Relaxed structures from a DFT study of these cases:
- the reaction O-H* + MoF6 → O-MoF5* + HF on methylated amorphous SiO2 (a model of SiOCH), with 2.8 Si-CH3 and 1.4 OH per nm²
- the reaction MoF6 → MoF5* + F* (opening one of the surface's Si-O bonds) on methylated amorphous SiO2 (a model of SiOCH), with 2.8 Si-CH3 and 1.4 OH per nm²
- MoF6 adsorbed on methylated amorphous SiO2 (a model of SiOCH), with 2.8 Si-CH3 and 1.4 OH per nm²

They can include metastable forms and reference structures, such as a clean host or a free molecule. Learned potentials proposed many of the starting structures, and made any amorphous part.

A slab (C4F6H20MoO56Si29), relaxed in r2SCAN+rVV10 with the first 34 atoms held:
116
Lattice="12.0481 0 0 -0.1842 12.0409 0 0 0 30" pbc="T T F"
H 6.495 8.504 6
H 1.397 2.37 6.221
H 5.891 4.253 6.189
H 11.44 11.547 6.236
O 0.269 11.59 6.618
O 0.771 2.226 6.933
O 8.161 3.645 7.092
H 10.634 4.226 7.212
Si 6.606 3.958 7.436
Si 6.571 8.685 7.449
Si 0.771 0.764 7.654
O 7.192 10.182 7.744
H 2.94 4.14 7.884
Si 9.444 3.98 8.027
O 5.941 2.668 8.148
O 7.549 7.546 8.092
O 5.076 8.57 8.086
O 2.237 0.405 8.21
O 6.488 5.182 8.481
O 9.145 0.083 8.704
O 11.695 0.874 8.784
O 9.067 5.368 8.81
O 3.884 10.753 8.875
O 9.703 2.679 8.951
Si 7.654 6.183 8.968
Si 7.948 10.878 9
Si 3.326 0.06 9.346
Si 10.2 1.178 9.301
Si 4.285 9.267 9.312
O 8.806 9.659 9.647
O 2.968 8.441 9.835
O 6.863 11.426 10.101
O 5.329 9.28 10.562
O 2.308 11.819 10.685
Si 3.012 4.298 9.332
O 3.001 5.891 9.483
O 4.473 1.164 9.664
Si 5.368 2.515 9.672
O 4.381 3.744 9.991
O 1.796 3.594 10.146
O 7.303 6.466 10.514
Si 2.843 7.028 10.59
O 6.537 2.629 10.815
O 10.33 1.089 10.903
Si 9.2 9.479 11.212
O 1.405 6.803 11.311
O 10.68 10.024 11.474
O 11.729 3.264 11.56
O 4.13 7.04 11.591
Si 1.301 3.319 11.666
O 9.017 7.967 11.72
Si 7.095 11.471 11.715
Si 10.472 2.327 11.937
O 9.047 3.154 11.879
Si 4.968 8.407 11.922
Si 7.583 2.414 12.042
Si 7.67 7.091 11.951
Si 2.001 0.296 12.125
O 7.94 0.848 12.06
O 8.178 10.354 12.098
O 1.969 1.929 12.207
O 0.31 11.839 12.327
O 6.409 7.969 12.517
O 1.71 4.578 12.637
O 5.867 11.279 12.748
Si 1.168 6.12 12.773
Si 11.444 10.598 12.773
O 3.985 9.259 12.879
O 7.989 5.958 13.03
O 0.304 9.355 13.257
O 2.729 11.62 13.254
O 10.768 1.796 13.42
O 11.716 6.102 13.396
O 7.08 2.755 13.546
H 9.239 3.908 13.752
O 1.941 7.171 13.761
O 10.426 11.22 13.891
Si 3.353 10.292 13.961
Si 1.142 8.486 14.344
Si 5.967 11.253 14.415
Si 10.329 0.679 14.507
F 3.774 2.106 14.48
O 9.175 4.297 14.634
Si 8.496 5.785 14.571
H 7.037 9.105 14.703
H 8.266 10.361 14.727
O 8.792 1.012 14.847
Si 7.397 1.869 14.92
F 1.327 2.808 14.93
O 9.697 6.841 14.927
O 2.264 9.513 14.885
O 6.249 0.727 14.95
Si 11.286 6.508 14.956
O 4.519 10.752 14.952
C 7.258 10.115 15.051
H 6.22 5.5 15.437
O 0.048 7.89 15.372
C 7.104 6.066 15.734
H 6.842 7.126 15.731
F 2.135 0.597 15.905
O 11.169 0.845 15.88
H 11.399 4.233 15.91
H 11.979 0.342 15.984
Mo 2.753 2.333 15.97
F 3.317 4.073 16.063
H 7.227 10.119 16.143
H 0.818 5.184 16.241
C 11.776 5.22 16.171
C 7.258 2.789 16.498
H 6.382 3.436 16.514
H 8.142 3.382 16.713
H 7.365 5.795 16.758
F 4.14 1.776 17.019
H 11.4 5.487 17.162
H 7.131 2.045 17.288
F 1.747 2.632 17.47

A slab (C4F6H20MoO56Si29), relaxed in r2SCAN+rVV10 with the first 34 atoms held:
116
Lattice="12.0481 0 0 -0.1842 12.0409 0 0 0 30" pbc="T T F"
H 6.495 8.504 6
H 1.397 2.37 6.221
H 5.891 4.253 6.189
H 11.44 11.547 6.236
O 0.269 11.59 6.618
O 0.771 2.226 6.933
O 8.161 3.645 7.092
H 10.634 4.226 7.212
Si 6.606 3.958 7.436
Si 6.571 8.685 7.449
Si 0.771 0.764 7.654
O 7.192 10.182 7.744
H 2.94 4.14 7.884
Si 9.444 3.98 8.027
O 5.941 2.668 8.148
O 7.549 7.546 8.092
O 5.076 8.57 8.086
O 2.237 0.405 8.21
O 6.488 5.182 8.481
O 9.145 0.083 8.704
O 11.695 0.874 8.784
O 9.067 5.368 8.81
O 3.884 10.753 8.875
O 9.703 2.679 8.951
Si 7.654 6.183 8.968
Si 7.948 10.878 9
Si 3.326 0.06 9.346
Si 10.2 1.178 9.301
Si 4.285 9.267 9.312
O 8.806 9.659 9.647
O 2.968 8.441 9.835
O 6.863 11.426 10.101
O 5.329 9.28 10.562
O 2.308 11.819 10.685
Si 3.012 4.298 9.332
O 2.999 5.891 9.483
O 4.473 1.164 9.664
Si 5.368 2.515 9.672
O 4.382 3.745 9.99
O 1.798 3.592 10.146
O 7.302 6.465 10.514
Si 2.843 7.028 10.59
O 6.537 2.628 10.815
O 10.329 1.089 10.903
Si 9.199 9.479 11.212
O 1.404 6.804 11.31
O 10.679 10.024 11.475
O 11.728 3.264 11.555
O 4.13 7.039 11.591
Si 1.3 3.319 11.665
O 9.017 7.966 11.72
Si 7.094 11.47 11.715
Si 10.472 2.328 11.936
O 9.047 3.152 11.881
Si 4.968 8.405 11.921
Si 7.582 2.412 12.043
Si 7.671 7.09 11.95
Si 2.001 0.296 12.124
O 7.94 0.847 12.062
O 8.176 10.352 12.098
O 1.967 1.929 12.207
O 0.311 11.837 12.326
O 6.409 7.967 12.517
O 1.706 4.579 12.634
O 5.865 11.278 12.748
Si 1.165 6.12 12.771
Si 11.442 10.598 12.773
O 3.986 9.257 12.879
O 7.991 5.956 13.029
O 0.301 9.355 13.26
O 2.729 11.617 13.253
O 10.774 1.798 13.418
O 11.713 6.104 13.394
O 7.078 2.754 13.547
H 9.236 3.905 13.75
O 1.938 7.17 13.761
O 10.426 11.224 13.892
Si 3.353 10.289 13.96
Si 1.14 8.485 14.345
Si 5.968 11.25 14.414
Si 10.333 0.684 14.508
F 3.789 2.084 14.477
O 9.176 4.295 14.632
Si 8.495 5.781 14.571
H 7.05 9.104 14.684
H 8.268 10.37 14.735
O 8.797 1.021 14.848
Si 7.398 1.87 14.921
F 1.361 2.819 14.944
O 9.694 6.837 14.929
O 2.263 9.511 14.885
O 6.256 0.723 14.952
Si 11.285 6.507 14.955
C 7.26 10.111 15.047
O 4.52 10.75 14.952
H 6.225 5.469 15.434
O 0.046 7.888 15.372
C 7.095 6.058 15.726
H 6.81 7.112 15.697
F 2.136 0.584 15.897
O 11.175 0.849 15.879
H 11.413 4.226 15.895
H 11.973 0.329 15.989
Mo 2.781 2.309 15.976
F 3.381 4.037 16.086
H 7.219 10.101 16.139
H 0.819 5.19 16.244
C 11.777 5.215 16.166
C 7.252 2.787 16.501
H 6.358 3.411 16.527
H 8.122 3.403 16.712
H 7.353 5.814 16.756
F 4.162 1.717 17.013
H 11.39 5.47 17.156
H 7.15 2.038 17.29
F 1.781 2.613 17.479

A slab (C4F6H20MoO56Si29), relaxed in r2SCAN+rVV10 with the first 34 atoms held:
116
Lattice="12.0481 0 0 -0.1842 12.0409 0 0 0 30" pbc="T T F"
H 6.495 8.504 6
H 1.397 2.37 6.221
H 5.891 4.253 6.189
H 11.44 11.547 6.236
O 0.269 11.59 6.618
O 0.771 2.226 6.933
O 8.161 3.645 7.092
H 10.634 4.226 7.212
Si 6.606 3.958 7.436
Si 6.571 8.685 7.449
Si 0.771 0.764 7.654
O 7.192 10.182 7.744
H 2.94 4.14 7.884
Si 9.444 3.98 8.027
O 5.941 2.668 8.148
O 7.549 7.546 8.092
O 5.076 8.57 8.086
O 2.237 0.405 8.21
O 6.488 5.182 8.481
O 9.145 0.083 8.704
O 11.695 0.874 8.784
O 9.067 5.368 8.81
O 3.884 10.753 8.875
O 9.703 2.679 8.951
Si 7.654 6.183 8.968
Si 7.948 10.878 9
Si 3.326 0.06 9.346
Si 10.2 1.178 9.301
Si 4.285 9.267 9.312
O 8.806 9.659 9.647
O 2.968 8.441 9.835
O 6.863 11.426 10.101
O 5.329 9.28 10.562
O 2.308 11.819 10.685
Si 3.013 4.298 9.332
O 3.002 5.892 9.482
O 4.473 1.164 9.663
Si 5.368 2.515 9.672
O 4.382 3.745 9.99
O 1.797 3.594 10.145
O 7.302 6.466 10.514
Si 2.843 7.028 10.59
O 6.537 2.628 10.815
O 10.33 1.089 10.903
Si 9.199 9.479 11.212
O 1.404 6.803 11.309
O 10.679 10.024 11.474
O 11.728 3.265 11.555
O 4.13 7.04 11.591
Si 1.299 3.32 11.665
O 9.017 7.966 11.719
Si 7.094 11.47 11.715
Si 10.472 2.328 11.936
O 9.047 3.153 11.879
Si 4.969 8.406 11.922
Si 7.582 2.412 12.043
Si 7.671 7.09 11.95
Si 2.001 0.296 12.125
O 7.941 0.847 12.06
O 8.176 10.352 12.097
O 1.967 1.929 12.204
O 0.31 11.838 12.324
O 6.409 7.968 12.517
O 1.707 4.579 12.635
O 5.866 11.28 12.749
Si 1.166 6.121 12.771
Si 11.443 10.598 12.773
O 3.986 9.258 12.879
O 7.992 5.956 13.028
O 0.303 9.355 13.259
O 2.727 11.618 13.254
O 10.772 1.797 13.418
O 11.713 6.106 13.392
O 7.08 2.753 13.547
H 9.239 3.906 13.746
O 1.939 7.171 13.76
O 10.426 11.223 13.89
Si 3.353 10.291 13.961
Si 1.141 8.486 14.344
Si 5.968 11.252 14.416
Si 10.333 0.682 14.508
F 3.779 2.087 14.47
O 9.179 4.295 14.629
Si 8.497 5.781 14.569
H 7.048 9.105 14.681
H 8.268 10.369 14.735
O 8.797 1.017 14.846
Si 7.4 1.869 14.922
F 1.34 2.804 14.932
O 9.695 6.838 14.929
O 2.263 9.511 14.886
O 6.255 0.724 14.953
Si 11.285 6.507 14.953
C 7.259 10.111 15.046
O 4.52 10.751 14.953
H 6.227 5.467 15.433
O 0.046 7.888 15.371
C 7.096 6.058 15.723
H 6.809 7.112 15.691
F 2.143 0.6 15.922
O 11.174 0.848 15.879
H 11.426 4.223 15.88
H 11.983 0.341 15.984
Mo 2.771 2.334 15.966
F 3.35 4.071 16.031
H 7.218 10.099 16.138
H 0.821 5.196 16.248
C 11.78 5.213 16.161
C 7.262 2.789 16.501
H 6.369 3.414 16.53
H 8.134 3.404 16.705
H 7.355 5.819 16.755
F 4.163 1.777 17.011
H 11.383 5.456 17.15
H 7.165 2.042 17.292
F 1.778 2.66 17.47

A slab (C4F6H20MoO56Si29), relaxed in r2SCAN+rVV10 with the first 34 atoms held:
116
Lattice="12.0481 0 0 -0.1842 12.0409 0 0 0 30" pbc="T T F"
H 6.495 8.504 6
H 1.397 2.37 6.221
H 5.891 4.253 6.189
H 11.44 11.547 6.236
O 0.269 11.59 6.618
O 0.771 2.226 6.933
O 8.161 3.645 7.092
H 10.634 4.226 7.212
Si 6.606 3.958 7.436
Si 6.571 8.685 7.449
Si 0.771 0.764 7.654
O 7.192 10.182 7.744
H 2.94 4.14 7.884
Si 9.444 3.98 8.027
O 5.941 2.668 8.148
O 7.549 7.546 8.092
O 5.076 8.57 8.086
O 2.237 0.405 8.21
O 6.488 5.182 8.481
O 9.145 0.083 8.704
O 11.695 0.874 8.784
O 9.067 5.368 8.81
O 3.884 10.753 8.875
O 9.703 2.679 8.951
Si 7.654 6.183 8.968
Si 7.948 10.878 9
Si 3.326 0.06 9.346
Si 10.2 1.178 9.301
Si 4.285 9.267 9.312
O 8.806 9.659 9.647
O 2.968 8.441 9.835
O 6.863 11.426 10.101
O 5.329 9.28 10.562
O 2.308 11.819 10.685
Si 3.013 4.3 9.332
O 3.008 5.894 9.477
O 4.473 1.163 9.662
Si 5.366 2.515 9.671
O 4.381 3.744 9.99
O 1.796 3.603 10.148
O 7.303 6.465 10.514
Si 2.846 7.027 10.588
O 6.536 2.625 10.813
O 10.328 1.092 10.904
Si 9.202 9.482 11.213
O 1.406 6.798 11.304
O 10.679 10.031 11.48
O 11.728 3.266 11.554
O 4.132 7.038 11.59
Si 1.301 3.321 11.667
O 9.019 7.968 11.719
Si 7.094 11.47 11.715
Si 10.468 2.335 11.931
O 9.041 3.158 11.874
Si 7.673 7.092 11.949
Si 4.969 8.405 11.922
Si 7.58 2.413 12.039
Si 2.003 0.296 12.126
O 7.94 0.848 12.066
O 8.174 10.351 12.097
O 1.972 1.93 12.199
O 0.312 11.84 12.333
O 6.41 7.966 12.517
O 1.701 4.578 12.643
O 5.865 11.278 12.746
Si 1.164 6.122 12.768
Si 11.438 10.607 12.783
O 3.985 9.257 12.876
O 7.997 5.957 13.027
O 0.286 9.359 13.276
O 2.737 11.62 13.251
O 10.757 1.814 13.42
O 11.707 6.111 13.383
O 7.074 2.757 13.542
H 9.226 3.899 13.755
O 1.932 7.175 13.756
O 10.406 11.237 13.883
Si 3.353 10.289 13.961
Si 1.136 8.489 14.351
Si 5.968 11.248 14.412
Si 10.325 0.688 14.5
F 3.801 2.172 14.536
O 9.169 4.291 14.637
Si 8.493 5.782 14.57
H 7.066 9.111 14.674
H 8.276 10.383 14.738
O 6.248 0.722 14.949
O 8.792 1.037 14.865
Si 7.383 1.874 14.917
F 1.299 2.657 14.902
Si 11.286 6.505 14.946
O 9.695 6.831 14.935
O 2.267 9.507 14.883
C 7.267 10.117 15.043
O 4.526 10.738 14.951
H 6.221 5.469 15.427
O 0.048 7.877 15.379
C 7.087 6.064 15.717
H 6.797 7.116 15.673
O 11.258 0.758 15.823
H 11.432 4.208 15.801
F 2.34 0.495 15.915
Mo 2.716 2.275 15.995
F 3.12 4.064 16.131
C 11.782 5.185 16.129
H 7.221 10.1 16.135
H 0.821 5.167 16.221
H 11.127 1.494 16.425
C 7.224 2.796 16.495
H 6.317 3.399 16.52
H 8.077 3.436 16.702
H 7.339 5.835 16.752
F 4.106 1.911 17.128
H 11.373 5.392 17.121
H 7.137 2.05 17.289
F 1.579 2.462 17.428

A slab (C4F6H20MoO56Si29), relaxed in r2SCAN+rVV10 with the first 34 atoms held:
116
Lattice="12.0481 0 0 -0.1842 12.0409 0 0 0 30" pbc="T T F"
H 6.495 8.504 6
H 1.397 2.37 6.221
H 5.891 4.253 6.189
H 11.44 11.547 6.236
O 0.269 11.59 6.618
O 0.771 2.226 6.933
O 8.161 3.645 7.092
H 10.634 4.226 7.212
Si 6.606 3.958 7.436
Si 6.571 8.685 7.449
Si 0.771 0.764 7.654
O 7.192 10.182 7.744
H 2.94 4.14 7.884
Si 9.444 3.98 8.027
O 5.941 2.668 8.148
O 7.549 7.546 8.092
O 5.076 8.57 8.086
O 2.237 0.405 8.21
O 6.488 5.182 8.481
O 9.145 0.083 8.704
O 11.695 0.874 8.784
O 9.067 5.368 8.81
O 3.884 10.753 8.875
O 9.703 2.679 8.951
Si 7.654 6.183 8.968
Si 7.948 10.878 9
Si 3.326 0.06 9.346
Si 10.2 1.178 9.301
Si 4.285 9.267 9.312
O 8.806 9.659 9.647
O 2.968 8.441 9.835
O 6.863 11.426 10.101
O 5.329 9.28 10.562
O 2.308 11.819 10.685
Si 3.017 4.3 9.331
O 3.005 5.894 9.474
O 4.471 1.166 9.662
Si 5.366 2.515 9.67
O 4.387 3.749 9.989
O 1.809 3.59 10.15
O 7.307 6.461 10.516
Si 2.846 7.026 10.586
O 6.534 2.622 10.813
O 10.33 1.093 10.903
Si 9.203 9.478 11.212
O 1.405 6.793 11.298
O 11.727 3.276 11.534
O 10.685 10.019 11.477
O 4.134 7.034 11.585
Si 1.302 3.319 11.665
O 9.018 7.965 11.718
Si 7.094 11.467 11.716
Si 10.467 2.351 11.91
O 9.036 3.159 11.868
Si 4.968 8.404 11.92
Si 7.575 2.409 12.04
Si 7.673 7.09 11.954
Si 2.006 0.289 12.133
O 7.945 0.846 12.061
O 8.183 10.354 12.095
O 1.951 1.925 12.22
O 0.315 11.824 12.339
O 6.409 7.966 12.515
O 1.69 4.573 12.645
O 5.867 11.273 12.745
Si 1.158 6.122 12.764
Si 11.442 10.588 12.783
O 3.979 9.257 12.864
O 8 5.963 13.037
O 0.272 9.345 13.301
O 2.734 11.618 13.264
O 10.773 1.823 13.4
O 11.701 6.112 13.373
O 7.076 2.754 13.544
H 9.195 3.901 13.714
O 1.932 7.168 13.752
O 10.397 11.235 13.87
Si 3.355 10.28 13.963
Si 10.287 0.688 14.437
Si 1.138 8.474 14.368
Si 5.967 11.242 14.415
O 9.176 4.274 14.605
Si 8.501 5.768 14.579
H 7.04 9.103 14.683
H 8.274 10.355 14.735
O 8.778 1.012 14.832
O 6.232 0.724 14.934
Si 7.373 1.868 14.922
O 2.274 9.492 14.882
O 4.53 10.72 14.95
Si 11.3 6.476 14.953
O 9.71 6.802 14.959
C 7.262 10.109 15.043
O 0.065 7.842 15.396
H 6.246 5.413 15.455
H 12.01 1.546 15.674
C 7.099 6.032 15.732
H 6.786 7.077 15.681
O 11.265 0.942 15.76
H 11.309 4.193 15.856
H 0.853 4.974 16.016
C 11.821 5.125 16.089
H 7.227 10.099 16.135
C 7.264 2.757 16.516
H 6.325 3.304 16.61
F 0.335 10.959 16.618
H 8.096 3.432 16.691
F 9.784 11.147 16.713
H 7.366 5.819 16.768
H 11.601 5.393 17.125
H 7.277 1.989 17.294
F 0.684 1.06 17.695
Mo 11.193 11.823 17.735
F 10.117 1.094 18.038
F 11.033 10.128 18.433
F 11.677 0.033 19.534

A slab (C4F6H20MoO56Si29), relaxed in r2SCAN+rVV10 with the first 34 atoms held:
116
Lattice="12.0481 0 0 -0.1842 12.0409 0 0 0 30" pbc="T T F"
H 6.495 8.504 6
H 1.397 2.37 6.221
H 5.891 4.253 6.189
H 11.44 11.547 6.236
O 0.269 11.59 6.618
O 0.771 2.226 6.933
O 8.161 3.645 7.092
H 10.634 4.226 7.212
Si 6.606 3.958 7.436
Si 6.571 8.685 7.449
Si 0.771 0.764 7.654
O 7.192 10.182 7.744
H 2.94 4.14 7.884
Si 9.444 3.98 8.027
O 5.941 2.668 8.148
O 7.549 7.546 8.092
O 5.076 8.57 8.086
O 2.237 0.405 8.21
O 6.488 5.182 8.481
O 9.145 0.083 8.704
O 11.695 0.874 8.784
O 9.067 5.368 8.81
O 3.884 10.753 8.875
O 9.703 2.679 8.951
Si 7.654 6.183 8.968
Si 7.948 10.878 9
Si 3.326 0.06 9.346
Si 10.2 1.178 9.301
Si 4.285 9.267 9.312
O 8.806 9.659 9.647
O 2.968 8.441 9.835
O 6.863 11.426 10.101
O 5.329 9.28 10.562
O 2.308 11.819 10.685
Si 3.012 4.298 9.332
O 3.002 5.892 9.482
O 4.473 1.164 9.663
Si 5.368 2.515 9.672
O 4.382 3.745 9.99
O 1.797 3.594 10.146
O 7.303 6.466 10.514
Si 2.843 7.028 10.59
O 6.537 2.628 10.815
O 10.33 1.089 10.903
Si 9.2 9.48 11.212
O 1.405 6.803 11.31
O 10.68 10.025 11.474
O 11.729 3.265 11.557
O 4.131 7.039 11.591
Si 1.3 3.319 11.666
O 9.018 7.967 11.719
Si 7.094 11.47 11.715
Si 10.472 2.328 11.936
O 9.047 3.153 11.879
Si 4.969 8.406 11.922
Si 7.582 2.413 12.042
Si 7.672 7.091 11.95
Si 2.002 0.296 12.125
O 7.941 0.848 12.06
O 8.177 10.352 12.097
O 1.969 1.929 12.204
O 0.311 11.837 12.327
O 6.41 7.968 12.517
O 1.708 4.578 12.636
O 5.866 11.279 12.749
Si 1.167 6.12 12.772
Si 11.443 10.598 12.773
O 3.987 9.257 12.88
O 7.994 5.958 13.029
O 0.301 9.354 13.26
O 2.731 11.618 13.253
O 10.771 1.797 13.419
O 11.715 6.104 13.394
O 7.079 2.754 13.546
H 9.237 3.905 13.749
O 1.94 7.171 13.76
O 10.425 11.222 13.891
Si 3.354 10.29 13.961
Si 1.141 8.486 14.345
Si 5.968 11.252 14.415
Si 10.331 0.682 14.507
F 3.776 2.096 14.485
O 9.176 4.295 14.631
Si 8.497 5.782 14.571
H 7.046 9.106 14.69
H 8.268 10.368 14.732
O 8.795 1.019 14.846
Si 7.398 1.871 14.92
F 1.333 2.798 14.932
O 9.697 6.837 14.931
O 2.263 9.512 14.885
O 6.253 0.725 14.951
Si 11.287 6.506 14.956
C 7.26 10.114 15.048
O 4.521 10.75 14.953
H 6.22 5.488 15.423
O 0.048 7.887 15.373
C 7.097 6.062 15.725
H 6.826 7.12 15.71
F 2.141 0.586 15.91
O 11.174 0.846 15.879
H 11.411 4.227 15.898
H 11.963 0.312 15.994
Mo 2.756 2.322 15.976
F 3.324 4.062 16.066
H 7.222 10.108 16.14
H 0.824 5.183 16.236
C 11.782 5.214 16.166
C 7.255 2.79 16.5
H 6.365 3.419 16.523
H 8.128 3.4 16.71
H 7.349 5.802 16.753
F 4.145 1.766 17.025
H 11.403 5.472 17.158
H 7.148 2.042 17.289
F 1.747 2.624 17.473

A slab (C4H20O56Si29), relaxed in r2SCAN+rVV10 with the first 34 atoms held:
109
Lattice="12.0481 0 0 -0.1842 12.0409 0 0 0 30" pbc="T T F"
H 6.495 8.504 6
H 1.397 2.37 6.221
H 5.891 4.253 6.189
H 11.44 11.547 6.236
O 0.269 11.59 6.618
O 0.771 2.226 6.933
O 8.161 3.645 7.092
H 10.634 4.226 7.212
Si 6.606 3.958 7.436
Si 6.571 8.685 7.449
Si 0.771 0.764 7.654
O 7.192 10.182 7.744
H 2.94 4.14 7.884
Si 9.444 3.98 8.027
O 5.941 2.668 8.148
O 7.549 7.546 8.092
O 5.076 8.57 8.086
O 2.237 0.405 8.21
O 6.488 5.182 8.481
O 9.145 0.083 8.704
O 11.695 0.874 8.784
O 9.067 5.368 8.81
O 3.884 10.753 8.875
O 9.703 2.679 8.951
Si 7.654 6.183 8.968
Si 7.948 10.878 9
Si 3.326 0.06 9.346
Si 10.2 1.178 9.301
Si 4.285 9.267 9.312
O 8.806 9.659 9.647
O 2.968 8.441 9.835
O 6.863 11.426 10.101
O 5.329 9.28 10.562
O 2.308 11.819 10.685
Si 3.013 4.297 9.332
O 3.007 5.892 9.472
O 4.473 1.164 9.663
Si 5.367 2.515 9.67
O 4.382 3.745 9.99
O 1.801 3.595 10.151
O 7.305 6.466 10.515
Si 2.848 7.024 10.582
O 6.538 2.63 10.809
O 10.325 1.085 10.903
Si 9.201 9.481 11.212
O 1.408 6.795 11.295
O 10.681 10.028 11.474
O 11.729 3.255 11.55
O 4.136 7.033 11.583
Si 1.3 3.315 11.668
O 9.018 7.969 11.72
Si 7.092 11.468 11.715
Si 10.469 2.326 11.933
O 9.044 3.152 11.875
Si 4.968 8.402 11.919
Si 7.579 2.414 12.038
Si 7.673 7.092 11.952
Si 2.008 0.295 12.131
O 7.931 0.848 12.062
O 8.18 10.356 12.097
O 1.97 1.929 12.216
O 0.316 11.833 12.332
O 6.408 7.968 12.517
O 1.691 4.574 12.643
O 5.863 11.264 12.743
Si 1.161 6.12 12.758
Si 11.441 10.6 12.777
O 3.973 9.25 12.866
O 7.998 5.962 13.033
O 0.287 9.351 13.273
O 2.734 11.619 13.264
O 10.763 1.801 13.419
O 11.702 6.122 13.364
O 7.071 2.762 13.538
H 9.221 3.894 13.746
O 1.935 7.168 13.748
O 10.423 11.228 13.893
Si 3.354 10.281 13.957
Si 1.137 8.477 14.344
Si 5.963 11.249 14.41
Si 10.311 0.686 14.504
O 9.168 4.283 14.628
Si 8.499 5.775 14.574
H 7.056 9.117 14.702
H 8.274 10.383 14.727
O 8.771 1.013 14.83
O 6.221 0.731 14.926
Si 7.375 1.868 14.909
Si 11.297 6.485 14.94
O 9.707 6.816 14.947
O 2.258 9.507 14.882
O 4.53 10.714 14.949
C 7.269 10.129 15.049
H 6.226 5.479 15.43
O 0.055 7.863 15.377
C 7.1 6.058 15.728
H 6.825 7.115 15.707
H 11.439 4.174 15.78
O 11.135 0.867 15.885
H 11.933 0.353 16.016
H 0.866 5.102 16.124
C 11.822 5.147 16.085
H 7.235 10.132 16.142
C 7.239 2.774 16.496
H 6.339 3.387 16.532
H 8.106 3.394 16.702
H 7.354 5.804 16.758
H 11.469 5.355 17.097
H 7.153 2.019 17.28

A slab (C4H20O56Si29), relaxed in r2SCAN+rVV10 with the first 34 atoms held:
109
Lattice="12.0481 0 0 -0.1842 12.0409 0 0 0 30" pbc="T T F"
H 6.495 8.504 6
H 1.397 2.37 6.221
H 5.891 4.253 6.189
H 11.44 11.547 6.236
O 0.269 11.59 6.618
O 0.771 2.226 6.933
O 8.161 3.645 7.092
H 10.634 4.226 7.212
Si 6.606 3.958 7.436
Si 6.571 8.685 7.449
Si 0.771 0.764 7.654
O 7.192 10.182 7.744
H 2.94 4.14 7.884
Si 9.444 3.98 8.027
O 5.941 2.668 8.148
O 7.549 7.546 8.092
O 5.076 8.57 8.086
O 2.237 0.405 8.21
O 6.488 5.182 8.481
O 9.145 0.083 8.704
O 11.695 0.874 8.784
O 9.067 5.368 8.81
O 3.884 10.753 8.875
O 9.703 2.679 8.951
Si 7.654 6.183 8.968
Si 7.948 10.878 9
Si 3.326 0.06 9.346
Si 10.2 1.178 9.301
Si 4.285 9.267 9.312
O 8.806 9.659 9.647
O 2.968 8.441 9.835
O 6.863 11.426 10.101
O 5.329 9.28 10.562
O 2.308 11.819 10.685
Si 3.013 4.298 9.331
O 3.009 5.892 9.47
O 4.473 1.164 9.663
Si 5.367 2.515 9.67
O 4.382 3.745 9.99
O 1.8 3.597 10.152
O 7.307 6.466 10.516
Si 2.849 7.024 10.581
O 6.538 2.63 10.807
O 10.324 1.085 10.904
Si 9.203 9.483 11.212
O 1.408 6.794 11.293
O 11.728 3.254 11.55
O 10.682 10.03 11.474
O 4.137 7.032 11.582
Si 1.299 3.315 11.669
O 9.019 7.97 11.72
Si 7.092 11.467 11.715
Si 10.468 2.325 11.934
O 9.043 3.151 11.877
Si 4.969 8.402 11.918
Si 7.577 2.414 12.038
Si 7.675 7.093 11.953
Si 2.009 0.295 12.132
O 7.929 0.848 12.063
O 8.182 10.357 12.097
O 1.97 1.929 12.215
O 0.318 11.833 12.336
O 6.409 7.967 12.517
O 1.687 4.574 12.644
O 5.863 11.261 12.743
Si 1.159 6.121 12.756
Si 11.439 10.602 12.779
O 3.972 9.248 12.866
O 8.002 5.964 13.034
O 0.281 9.351 13.277
O 2.737 11.619 13.264
O 10.764 1.801 13.42
O 11.699 6.128 13.358
O 7.065 2.763 13.536
H 9.215 3.891 13.74
O 1.934 7.169 13.745
O 10.42 11.231 13.892
Si 3.354 10.279 13.956
Si 1.135 8.477 14.345
Si 5.964 11.248 14.41
Si 10.306 0.688 14.505
O 9.166 4.277 14.625
Si 8.5 5.771 14.576
H 7.061 9.118 14.716
H 8.277 10.386 14.724
O 8.765 1.016 14.827
O 6.216 0.731 14.923
Si 7.368 1.87 14.907
Si 11.301 6.481 14.939
O 2.258 9.505 14.88
O 4.53 10.71 14.949
O 9.71 6.806 14.956
C 7.273 10.134 15.053
H 6.231 5.458 15.436
O 0.057 7.86 15.379
C 7.098 6.052 15.726
H 6.81 7.105 15.689
H 11.446 4.167 15.763
O 11.12 0.868 15.891
H 11.942 0.391 16.01
H 0.886 5.081 16.073
C 11.843 5.135 16.066
H 7.244 10.147 16.146
C 7.229 2.771 16.496
H 6.313 3.36 16.545
H 8.082 3.412 16.697
H 7.354 5.817 16.759
H 11.52 5.337 17.089
H 7.172 2.011 17.279
